Relaxed surfaces of BiIn2Te4 (I4/m)

Miller indices refer to the conventional cell with roughly a = 8.5 Å, c = 7.4 Å. A slab's termination, or an adsorbate's site, needn't be the most stable one. Unless it was free, the lattice is the bulk crystal's, which may come from another functional.

A (120) slab (12 Bi, 24 In and 48 Te atoms), relaxed in r2SCAN+rVV10 with the first 36 atoms held:
84
Lattice="14.507 0 0 0 18.5761 0 0 0 27.9282" pbc="T T F"
Te 3.627 5.011 11.41
Te 10.88 5.011 11.41
Te 3.627 13.236 11.74
Te 10.88 13.236 11.74
Te 0 14.628 12.473
Te 7.254 14.628 12.473
Te 0 4.277 12.803
Te 7.254 4.277 12.803
Bi 0 7.43 13.035
Bi 7.254 7.43 13.035
In 1.813 16.718 13.035
In 5.44 16.718 13.035
In 9.067 16.718 13.035
In 12.694 16.718 13.035
Te 0 10.584 13.268
Te 7.254 10.584 13.268
Te 0 0.233 13.597
Te 7.254 0.233 13.597
Te 3.627 1.625 14.331
Te 10.88 1.625 14.331
Te 3.627 9.85 14.66
Te 10.88 9.85 14.66
In 1.813 3.715 14.893
In 5.44 3.715 14.893
In 9.067 3.715 14.893
In 12.694 3.715 14.893
Bi 3.627 13.003 14.893
Bi 10.88 13.003 14.893
Te 3.627 16.156 15.125
Te 10.88 16.156 15.125
Te 3.627 5.805 15.455
Te 10.88 5.805 15.455
Te 0 7.198 16.189
Te 7.254 7.198 16.189
Te 0 15.423 16.518
Te 7.254 15.423 16.518
Te 4.023 5.097 7.121
Te 11.257 6.143 7.349
Bi 12.718 8.778 8.457
Te 0.029 2.881 8.767
Te 7.778 3.22 8.904
In 2.128 4.642 9.008
Te 14.377 11.475 9.028
In 9.205 5.625 9.206
Te 7.269 11.888 9.152
In 12.889 4.975 9.385
In 5.651 5.149 9.377
Bi 7.618 14.687 9.617
Te 0.224 7.17 9.807
Te 7.227 7.5 9.823
Te 3.666 9.073 10.391
Te 11.107 8.898 10.906
Te 3.651 17.386 10.968
Te 10.815 17.53 11.003
In 1.826 11.011 11.112
In 5.371 11.072 11.203
In 9.117 11.075 11.166
Bi 9.791 2.16 11.331
In 12.748 11.258 11.278
Bi 4.057 1.899 11.475
Bi 0.456 18.523 16.456
Bi 8.353 18.277 16.621
In 5.38 9.168 16.655
In 12.753 9.35 16.729
In 1.79 9.422 16.811
In 9.015 9.369 16.769
Te 7.327 2.903 16.93
Te 14.503 3.029 16.959
Te 7 11.536 17.056
Te 14.454 11.353 17.546
Te 10.896 12.95 18.093
Te 3.373 13.25 18.117
Bi 10.417 5.759 18.298
In 12.455 15.33 18.533
In 5.22 15.461 18.518
In 8.907 14.802 18.737
Te 10.855 8.543 18.782
Te 3.743 8.952 18.902
In 1.476 15.596 18.966
Te 10.315 17.221 19.042
Te 3.485 17.489 19.17
Bi 5.38 11.642 19.493
Te 6.833 14.306 20.575
Te 14.042 15.223 20.821

A (103) slab (6 Bi, 12 In and 24 Te atoms), relaxed in r2SCAN+rVV10 with the first 14 atoms held:
42
Lattice="8.3075 0 0 -4.1537 12.9782 0 0 0 27.5857" pbc="T T F"
Te 1.618 5.368 11.873
In 0 12.471 12.052
Te 5.591 6.423 12.18
Bi 0 7.976 12.632
Te 2.716 9.53 13.084
In 0 3.482 13.212
Te -1.618 10.585 13.391
Te 5.772 0.367 14.195
In 4.154 7.47 14.373
Te 1.437 1.421 14.501
Bi 4.154 2.975 14.954
Te -1.437 4.528 15.406
In 0 11.458 15.534
Te 2.536 5.583 15.713
Te 5.903 1.962 6.762
Bi 4.822 4.599 6.767
In 5.306 8.492 7.226
Te 2.325 3.496 7.649
Te 2.496 7.9 8.601
Te -1.783 5.937 8.868
In 1.056 5.492 9.073
In 5.372 1.495 9.432
Te -2.651 10.579 9.668
Te 1.542 11.587 9.866
Te -0.441 2.159 10.627
In 4.126 8.453 10.801
Te 3.257 1.957 11.133
Bi 3.937 12.256 11.457
Bi 4.369 11.672 16.128
Te 0.896 8.994 16.45
In 0.028 2.498 16.784
Te 4.594 8.791 16.959
Te -1.544 12.339 17.719
Te 6.802 0.373 17.915
In -1.218 9.452 18.154
In 3.1 5.457 18.512
Te 5.939 5.014 18.718
Te 1.66 3.049 18.983
Te 1.831 7.453 19.935
In 7.158 2.456 20.358
Bi -0.665 6.352 20.82
Te -1.749 8.988 20.824

A (103) slab (10 Bi, 20 In and 40 Te atoms), relaxed in r2SCAN+rVV10 with the first 14 atoms held:
70
Lattice="8.3075 0 0 -4.1537 12.9782 0 0 0 36.8717" pbc="T T F"
Te -2.536 8.343 16.516
In 0 2.468 16.695
Te 1.437 9.398 16.823
Bi 4.154 10.951 17.275
Te -1.437 12.505 17.727
In 4.154 6.456 17.855
Te 6.689 0.581 18.034
Te 1.618 3.341 18.838
In 0 10.445 19.016
Te 5.591 4.396 19.144
Bi 0 5.95 19.597
Te 2.716 7.503 20.049
In 0 1.455 20.177
Te -1.618 8.558 20.356
Bi 4.805 4.489 6.691
Te 5.891 1.86 6.781
In 5.317 8.446 7.306
Te 2.383 3.379 7.77
Te 2.355 7.888 8.457
Te -1.845 5.789 8.809
In 1.014 5.448 8.981
In 5.568 1.557 9.51
Te -2.79 10.42 9.835
Te 1.342 11.641 9.996
Te -0.117 1.872 10.542
In 3.855 8.309 10.763
Te 3.671 2.392 11.385
Bi 3.753 12.018 11.69
Te 1.391 5.549 11.833
Bi -0.372 8.029 12.123
Te 5.397 6.36 12.153
In -0.086 12.721 12.2
In 0.062 3.324 12.976
Te 2.465 9.349 13.048
Te -1.683 10.721 13.413
Te 5.939 0.248 14.307
In 4.132 7.478 14.394
Te 1.482 1.427 14.532
Bi 4.214 2.986 14.862
Te -1.384 4.442 15.157
In -0.004 11.435 15.553
Te 2.588 5.496 15.704
Te 1.565 11.405 21.168
In 4.158 5.465 21.319
Te -2.77 12.459 21.715
Bi 4.094 0.935 22.013
Te 6.826 2.495 22.34
In 0.022 9.423 22.478
Te 2.369 3.674 22.565
Te 5.837 6.18 23.459
Te 1.689 7.552 23.824
In -0.062 0.598 23.895
In 4.241 4.18 24.672
Bi 4.526 8.872 24.749
Te -1.243 10.542 24.719
Te 2.763 11.352 25.04
Bi 0.401 4.883 25.182
Te 4.638 1.531 25.487
In 0.3 8.592 26.109
Te 0.118 2.05 26.329
Te 2.812 5.259 26.876
Te -1.364 6.482 27.037
In 2.74 2.365 27.36
In 3.141 11.452 27.891
Te -2.307 11.11 28.063
Te 1.8 9.012 28.414
Te 5.926 0.542 29.103
In -1.161 8.454 29.566
Te 2.417 2.062 30.089
Bi -0.65 12.411 30.18

A (112) slab (8 Bi, 16 In and 32 Te atoms, net moment 2 μB), relaxed in r2SCAN+rVV10 with the first 18 atoms held:
56
Lattice="13.6267 0 0 -6.6316 11.9042 0 0 0 26.8039" pbc="T T F"
Te -0.424 0.812 11.792
Te 3.074 6.764 11.792
Te 9.588 3.188 11.926
Te -0.542 9.141 11.926
Te 3.875 0.544 12.994
Te 7.372 6.496 12.994
In 10.913 1.179 13.402
Bi 1.567 2.667 13.402
In 5.848 4.155 13.402
In 0.784 7.131 13.402
Bi 5.065 8.619 13.402
In -4.281 10.107 13.402
Te -0.741 4.789 13.81
Te 2.757 10.741 13.81
Te 7.173 2.145 14.878
Te -2.956 8.097 14.878
Te 3.558 4.522 15.012
Te 7.055 10.474 15.012
In -2.151 4.897 7.054
In 3.776 9.995 7.154
Te 1.543 7.741 7.755
Te 10.226 2.094 7.875
Te 5.746 7.729 8.591
Te -1.082 11.598 8.578
Bi 3.612 5.786 8.835
Te 9.995 6.045 9.48
Bi -2.201 8.702 9.49
Te -0.286 4.936 9.667
Bi 8.205 1.302 9.911
Te 3.524 10.937 10.138
In 3.484 0.513 10.231
In 11.786 2.729 10.187
In 7.291 6.051 10.22
In 1.748 8.843 10.301
Te 2.109 3.085 10.438
Te 5.762 3.669 10.483
Te -4.685 9.909 10.466
Bi 9.343 4.324 15.645
Te 11.181 1.682 16.143
Te 0.901 7.689 16.284
In 8.383 8.459 16.534
Te 4.547 8.605 16.489
In 5.04 2.413 16.639
In -0.582 5.324 16.59
In 3.002 11.088 16.565
Te 3.196 0.348 16.691
Te 7.058 6.004 16.721
Bi -1.644 9.922 17.147
Bi 3.181 5.647 17.781
Te 1.115 3.656 18.073
Te 10.729 4.998 18.13
Te 0.736 11.697 18.056
Te -4.064 9.235 18.963
Te 5.095 3.671 19.097
In 8.383 6.389 19.592
In 2.882 1.374 19.675
